Relaxed crystal structures

Ti3NbAl2C2 (P3m1), relaxed in PBEsol:
{"group": "P3m1", "cell": {"a": 3.042, "c": 13.746}, "sites": [["Ti", "1a", 0, 0, 0], ["Ti", "1a", 0, 0, 0.3302], ["Ti", "1b", "1/3", "2/3", 0.496], ["Nb", "1b", "1/3", "2/3", 0.8253], ["Al", "1a", 0, 0, 0.6599], ["Al", "1b", "1/3", "2/3", 0.1655], ["C", "1c", "2/3", "1/3", 0.4129], ["C", "1c", "2/3", "1/3", 0.9182]]}

TiNbC (P3m1), no spin, relaxed in r2SCAN:
{"group": "P3m1", "cell": {"a": 3.083, "c": 4.933}, "sites": [["Ti", "1a", 0, 0, 0], ["Nb", "1b", "1/3", "2/3", 0.4965], ["C", "1c", "2/3", "1/3", 0.2389]]}

LiNb2CS2 (P3m1), no spin, relaxed in r2SCAN:
{"group": "P3m1", "cell": {"a": 3.358, "c": 9.312}, "sites": [["Li", "1a", 0, 0, 0], ["Nb", "1a", 0, 0, 0.3346], ["Nb", "1b", "1/3", "2/3", 0.5744], ["C", "1c", "2/3", "1/3", 0.452], ["S", "1a", 0, 0, 0.7478], ["S", "1b", "1/3", "2/3", 0.1512]]}

TiCr3Al2C2 (P3m1), relaxed in r2SCAN:
{"group": "P3m1", "cell": {"a": 2.902, "c": 13.006}, "sites": [["Ti", "1a", 0, 0, 0], ["Cr", "1a", 0, 0, 0.3355], ["Cr", "1b", "1/3", "2/3", 0.5004], ["Cr", "1b", "1/3", "2/3", 0.8244], ["Al", "1a", 0, 0, 0.6615], ["Al", "1b", "1/3", "2/3", 0.1765], ["C", "1c", "2/3", "1/3", 0.4169], ["C", "1c", "2/3", "1/3", 0.9054]]}

Zr2CH (P3m1), no spin, relaxed in r2SCAN:
{"group": "P3m1", "cell": {"a": 3.352, "c": 5.458}, "sites": [["Zr", "1a", 0, 0, 0], ["Zr", "1b", "1/3", "2/3", 0.469], ["C", "1c", "2/3", "1/3", 0.2298], ["H", "1a", 0, 0, 0.6223]]}

CuNb2CS2 (P3m1), relaxed in PBEsol:
{"group": "P3m1", "cell": {"a": 3.317, "c": 8.981}, "sites": [["Cu", "1a", 0, 0, 0], ["Nb", "1a", 0, 0, 0.3289], ["Nb", "1b", "1/3", "2/3", 0.5785], ["C", "1c", "2/3", "1/3", 0.4519], ["S", "1a", 0, 0, 0.7585], ["S", "1b", "1/3", "2/3", 0.1374]]}
